Relaxed structures: Fm-3m Ir(111) on P21/c BaO2H2(10-1)

12 cells of Ir(111) on 1 of BaO2H2(10-1), with [01-1] along [010]; the film is strained by −1.1% and −4.2% in the plane and +1.5% along its normal. The learned potential PET-MAD placed the film on the substrate, for up to three pairs of terminations. DFT then relaxed up to 6 Å on each side of the interface, with the rest of the substrate held and the rest of the film rigid, and the same atoms of each slab alone.

The interface (Ba24H48Ir72O48), relaxed in r2SCAN+rVV10:
192
Lattice="7.7902 0 0 0 9.2804 0 0 0 48" pbc="T T F"
H 6.156 3.978 7.231
H 6.364 9.104 7.784
O 6.076 4.117 8.18
O 6.843 0.091 8.574
O 2.831 3.863 9.013
O 3.739 8.615 9.063
Ba 4.402 5.906 9.329
H 7.539 1.579 9.363
Ba 4.897 1.984 9.474
H 6.686 7.667 9.472
Ba 0.379 4.591 9.734
H 2.714 3.308 9.805
Ba 1.293 8.773 9.82
H 4.209 8.669 9.91
O 6.898 6.911 10.056
O 7.78 2.005 10.206
H 6.011 8.986 10.736
H 1.74 2.05 10.834
O 2.307 6.301 10.96
O 2.64 2.027 11.205
O 5.157 4.189 11.287
O 5.467 0.007 11.476
H 1.819 6.819 11.619
H 6.047 4.3 11.668
O 0.081 4.43 12.409
O 1.036 8.681 12.369
H 3.613 6.841 12.465
H 5.04 3.057 12.708
Ba 7.371 1.647 12.792
Ba 6.625 7.001 12.829
Ba 2.772 4.281 12.908
Ba 3.501 0.367 13.161
H 1.115 8.183 13.223
H 7.536 4.494 13.32
O 3.931 6.861 13.384
O 4.962 2.617 13.584
H 5.743 4.298 14.229
H 2.146 6.958 14.175
O 1.574 2 14.43
O 1.253 7.118 14.542
O 6.537 9.113 14.669
O 6.216 4.95 14.781
H 2.047 2.652 14.982
H 5.645 9.273 15.036
O 2.829 4.334 15.627
O 3.849 0.052 15.791
H 0.311 2.493 15.847
Ba 4.29 6.56 16.064
H 6.637 8.03 16.061
Ba 5.025 2.643 16.26
Ba 1.13 9.239 16.287
H 2.742 3.852 16.486
Ba 0.395 5.322 16.483
H 4.206 0.108 16.7
O 7.744 2.549 16.757
O 6.724 7.548 16.921
H 1.75 2.609 17.511
H 5.943 9.23 17.565
O 2.321 6.932 17.766
O 2.642 2.769 17.878
O 5.148 4.764 18.006
O 5.469 0.601 18.117
H 1.848 7.583 18.318
H 6.041 4.924 18.372
O 1.067 9.265 18.963
O 0.046 4.984 19.127
H 3.584 7.425 19.184
Ba 7.395 2.211 19.4
H 5.048 3.681 19.397
Ba 2.765 4.89 19.624
Ba 6.66 7.574 19.596
Ba 3.5 0.973 19.82
H 1.153 8.784 19.823
H 7.479 5.04 20.036
O 3.941 7.481 20.093
O 4.962 3.199 20.257
H 2.146 7.541 20.848
H 5.743 4.881 20.902
O 1.574 2.583 21.103
O 1.253 7.701 21.215
O 6.537 0.415 21.342
O 6.216 5.533 21.454
H 5.645 0.575 21.709
H 2.047 3.234 21.655
O 2.822 4.946 22.325
O 3.88 0.63 22.502
H 0.369 3.124 22.63
Ba 4.329 7.141 22.718
H 6.626 8.654 22.802
Ba 1.118 0.559 22.985
Ba 5.082 3.23 22.966
H 2.757 4.408 23.146
Ba 0.356 5.916 23.175
H 4.262 0.667 23.393
O 0.017 3.176 23.536
O 6.725 8.177 23.657
H 1.84 3.169 24.256
O 2.228 7.574 24.305
H 6.047 0.626 24.41
O 2.766 3.282 24.54
O 5.246 5.34 24.604
O 5.65 1.349 24.927
H 1.788 8.071 25.011
H 6.022 5.43 25.177
H 3.702 8.046 25.333
O 0.947 0.64 25.716
O 0.101 5.596 25.927
Ba 2.966 5.608 26.134
O 4.234 8.064 26.15
Ba 7.442 2.898 26.233
Ba 6.78 8.064 26.337
Ba 3.517 1.369 26.378
H 1.246 0.09 26.475
H 0.152 5.598 26.902
H 2.833 8.077 27.143
O 4.734 3.587 27.357
O 1.882 8.04 27.415
O 2.011 3.429 27.487
H 2.982 3.544 27.487
H 5.218 4.426 27.456
Ir 1.942 8.059 29.499
Ir 0.642 1.097 29.646
Ir 5.85 1.093 29.612
Ir 1.927 3.419 29.582
Ir 4.558 3.413 29.567
Ir 0.641 5.749 29.647
Ir 5.846 5.755 29.626
Ir 4.551 8.06 29.649
Ir 3.246 1.088 29.667
Ir 7.142 3.422 29.661
Ir 3.256 5.762 29.655
Ir 7.131 8.057 29.663
Ir 1.95 1.909 31.822
Ir 4.547 1.913 31.819
Ir 7.14 1.908 31.842
Ir 0.656 4.224 31.846
Ir 3.252 4.223 31.809
Ir 5.846 4.23 31.847
Ir 4.546 6.546 31.848
Ir 1.95 6.552 31.823
Ir 0.654 8.862 31.838
Ir 3.242 8.863 31.839
Ir 7.149 6.55 31.864
Ir 5.843 8.87 31.869
Ir 1.951 0.382 34.078
Ir 4.545 0.385 34.083
Ir 7.144 0.383 34.083
Ir 0.653 2.701 34.081
Ir 3.248 2.702 34.07
Ir 5.845 2.702 34.077
Ir 1.952 5.02 34.07
Ir 4.544 5.019 34.075
Ir 7.143 5.021 34.084
Ir 0.655 7.342 34.08
Ir 3.248 7.343 34.084
Ir 5.844 7.342 34.086
Ir 0.651 1.157 36.319
Ir 3.248 1.157 36.319
Ir 5.844 1.157 36.319
Ir 1.949 3.477 36.319
Ir 4.546 3.477 36.319
Ir 7.143 3.477 36.319
Ir 0.651 5.797 36.319
Ir 3.248 5.797 36.319
Ir 5.844 5.797 36.319
Ir 1.949 8.117 36.319
Ir 4.546 8.117 36.319
Ir 7.143 8.117 36.319
Ir 1.951 1.944 38.545
Ir 4.548 1.944 38.545
Ir 7.145 1.944 38.545
Ir 0.653 4.265 38.545
Ir 3.25 4.265 38.545
Ir 5.846 4.265 38.545
Ir 1.951 6.585 38.545
Ir 4.548 6.585 38.545
Ir 7.145 6.585 38.545
Ir 0.653 8.905 38.545
Ir 3.25 8.905 38.545
Ir 5.846 8.905 38.545
Ir 1.951 0.411 40.748
Ir 4.548 0.411 40.748
Ir 7.145 0.411 40.748
Ir 0.653 2.732 40.748
Ir 3.25 2.732 40.748
Ir 5.846 2.732 40.748
Ir 1.951 5.052 40.748
Ir 4.548 5.052 40.748
Ir 7.145 5.052 40.748
Ir 0.653 7.372 40.748
Ir 3.25 7.372 40.748
Ir 5.846 7.372 40.748

The strained slab of Fm-3m Ir(111) alone (Ir72), relaxed in r2SCAN+rVV10:
72
Lattice="7.7902 0 0 0 9.2804 0 0 0 25.6" pbc="T T F"
Ir 0.668 1.13 7.25
Ir 3.265 1.13 7.25
Ir 5.862 1.13 7.25
Ir 1.967 3.45 7.25
Ir 4.563 3.45 7.25
Ir 7.16 3.45 7.25
Ir 0.668 5.77 7.25
Ir 3.265 5.77 7.25
Ir 5.862 5.77 7.25
Ir 1.967 8.09 7.25
Ir 4.563 8.09 7.25
Ir 7.16 8.09 7.25
Ir 1.966 1.942 9.453
Ir 4.563 1.942 9.453
Ir 7.16 1.942 9.453
Ir 0.668 4.262 9.452
Ir 3.264 4.261 9.453
Ir 5.861 4.262 9.453
Ir 1.966 6.582 9.453
Ir 4.563 6.582 9.453
Ir 7.16 6.582 9.453
Ir 0.668 8.902 9.453
Ir 3.264 8.902 9.453
Ir 5.861 8.902 9.453
Ir 1.966 0.411 11.69
Ir 4.563 0.411 11.69
Ir 7.16 0.411 11.69
Ir 0.668 2.731 11.69
Ir 3.265 2.731 11.69
Ir 5.861 2.731 11.69
Ir 1.966 5.051 11.69
Ir 4.563 5.051 11.69
Ir 7.16 5.051 11.69
Ir 0.668 7.371 11.69
Ir 3.265 7.371 11.69
Ir 5.861 7.371 11.69
Ir 0.667 1.18 13.929
Ir 3.264 1.18 13.929
Ir 5.861 1.18 13.929
Ir 1.966 3.5 13.929
Ir 4.563 3.5 13.929
Ir 7.159 3.5 13.929
Ir 0.667 5.82 13.929
Ir 3.264 5.82 13.929
Ir 5.861 5.82 13.929
Ir 1.966 8.14 13.929
Ir 4.563 8.14 13.929
Ir 7.159 8.14 13.929
Ir 1.968 1.968 16.155
Ir 4.564 1.968 16.155
Ir 7.161 1.968 16.155
Ir 0.669 4.288 16.155
Ir 3.266 4.288 16.155
Ir 5.863 4.288 16.155
Ir 1.968 6.608 16.155
Ir 4.564 6.608 16.155
Ir 7.161 6.608 16.155
Ir 0.669 8.928 16.155
Ir 3.266 8.928 16.155
Ir 5.863 8.928 16.155
Ir 1.968 0.434 18.358
Ir 4.565 0.434 18.358
Ir 7.161 0.434 18.358
Ir 0.669 2.755 18.358
Ir 3.266 2.755 18.358
Ir 5.863 2.755 18.358
Ir 1.968 5.075 18.358
Ir 4.565 5.075 18.358
Ir 7.161 5.075 18.358
Ir 0.669 7.395 18.358
Ir 3.266 7.395 18.358
Ir 5.863 7.395 18.358
